Relaxed point defects in Se6Ge2Pb3 (R-3c)

Each is one defect in a periodic cell, named by the atoms that it adds and removes. Nearby atoms may have rearranged, and its site needn't be the most stable one. Unless it was free, the lattice is the bulk crystal's, which may come from another functional.

One interstitial H atom (Ge12HPb18Se36, charge +1), loosely relaxed in r2SCAN:
67
Lattice="6.003 10.3976 0 12.0061 0 0 0 0 -15.2428" pbc="T T T"
Se 10.725 5.167 -14.418
Se 14.2 6.852 -14.423
Se 11.079 8.929 -14.368
Pb 13.683 3.231 -14.115
Pb 13.925 10.21 -14.041
Pb 8.141 7.132 -13.919
Se 5.247 8.35 -13.618
Se 2.195 0.353 -13.493
Se 10.612 1.773 -13.509
Ge 11.992 0.014 -12.773
Ge 5.928 3.554 -12.822
Se 7.188 1.735 -11.954
Se 3.751 3.312 -11.945
Se 6.782 5.534 -11.882
Pb 3.947 6.714 -11.598
Pb 10.138 3.716 -11.411
Pb 4.649 0.4 -11.306
Se 12.846 5.033 -11.01
Se 9.68 7.117 -10.893
Se 13.126 8.812 -10.942
Ge 17.863 10.348 -10.292
Ge 11.877 6.993 -10.084
Se 16.544 8.62 -9.42
Se 8.08 9.932 -9.366
Se 11.219 1.991 -9.339
Pb 2.043 3.419 -8.935
Pb 8.135 0.088 -8.808
Pb 7.769 6.604 -8.8
Se 8.178 3.621 -8.474
Se 4.667 5.177 -8.515
Se 5.072 1.337 -8.423
H 1.711 0.32 -8.165
Ge 5.963 3.398 -7.665
Ge 11.961 6.906 -7.599
Se 13.295 5.147 -6.776
Se 9.799 6.59 -6.717
Se 12.847 8.926 -6.738
Pb 15.952 7.017 -6.371
Pb 10.183 3.457 -6.289
Pb 9.963 10.07 -6.214
Se 9.818 0.298 -5.925
Se 1.396 1.633 -5.935
Se 6.787 8.295 -5.888
Ge 5.986 3.414 -5.168
Ge 5.993 10.358 -5.068
Se 4.693 1.664 -4.252
Se 8.156 3.194 -4.273
Se 5.062 5.389 -4.294
Pb 2.282 3.564 -3.826
Pb 13.833 10.342 -3.845
Pb 8.073 6.775 -3.734
Se 14.149 7.254 -3.4
Se 11.164 4.891 -3.338
Se 10.58 8.67 -3.333
Ge 11.991 0.015 -2.57
Ge 11.982 6.933 -2.529
Se 12.871 2.042 -1.768
Se 7.261 8.642 -1.668
Se 15.801 10.201 -1.714
Pb 9.816 3.378 -1.286
Pb 4.14 7.113 -1.266
Pb 3.817 0.13 -1.204
Se 6.724 1.436 -0.874
Se 3.754 3.869 -0.869
Se 7.374 5.225 -0.819
Ge 5.936 3.507 -0.069
Ge 12.013 6.948 -0.028

One interstitial H atom (Ge12HPb18Se36, charge -1), loosely relaxed in r2SCAN:
67
Lattice="6.003 10.3976 0 12.0061 0 0 0 0 -15.2428" pbc="T T T"
Se 10.851 5.195 -14.54
Se 14.175 7.061 -14.54
Se 10.974 8.903 -14.527
Pb 13.219 2.902 -14.046
Pb 8.526 6.985 -14.001
Pb 14.284 10.316 -13.982
Se 10.425 1.943 -13.73
Se 16.772 8.564 -13.451
Se 2.138 0.168 -13.444
Ge 5.933 3.501 -12.772
Ge 6.479 9.491 -12.178
Se 3.75 3.134 -11.958
Se 6.801 5.546 -12.009
Se 7.248 1.747 -11.846
H 7.269 8.251 -11.621
Pb 9.624 3.561 -11.542
Pb 15.717 6.793 -11.44
Pb 4.239 0.31 -11.288
Se 12.983 4.998 -11.097
Se 9.796 7.164 -11.026
Se 13.312 8.734 -11.038
Ge 11.996 6.937 -10.224
Ge 12.017 0.024 -9.971
Se 11.151 2.106 -9.412
Se 16.613 8.661 -9.215
Se 8.233 10.148 -9.163
Pb 2.151 3.419 -9.003
Pb 7.802 6.782 -8.987
Pb 8.181 0.165 -8.91
Se 4.601 5.208 -8.479
Se 5.242 1.383 -8.366
Se 8.184 3.834 -8.449
Ge 12.046 6.953 -7.744
Ge 5.99 3.5 -7.635
Se 13.243 5.128 -6.868
Se 13.102 8.863 -6.877
Se 9.852 6.788 -6.848
Pb 15.913 7.342 -6.395
Pb 9.543 10.361 -6.361
Pb 10.341 3.85 -6.289
Se 9.851 0.112 -5.819
Se 1.262 1.836 -5.784
Se 6.963 8.442 -5.818
Ge 6.067 3.527 -5.137
Ge 0.018 0.015 -4.932
Se 4.666 1.826 -4.278
Se 8.241 3.196 -4.317
Se 5.236 5.571 -4.285
Pb 13.82 10.346 -3.801
Pb 2.405 3.694 -3.654
Pb 7.993 6.714 -3.711
Se 14.25 7.267 -3.463
Se 10.713 8.736 -3.515
Se 11.203 4.863 -3.385
Ge 12.021 6.942 -2.705
Ge 0.013 0.004 -2.447
Se 12.9 2.068 -1.693
Se 15.809 10.188 -1.673
Se 7.311 8.618 -1.613
Pb 3.951 0.103 -1.389
Pb 4.207 6.926 -1.268
Pb 9.728 3.182 -1.168
Se 6.715 1.416 -0.875
Se 7.401 5.135 -0.808
Se 3.701 3.96 -0.741
Ge 12.039 7.035 -0.225
Ge 5.905 3.467 -0.041
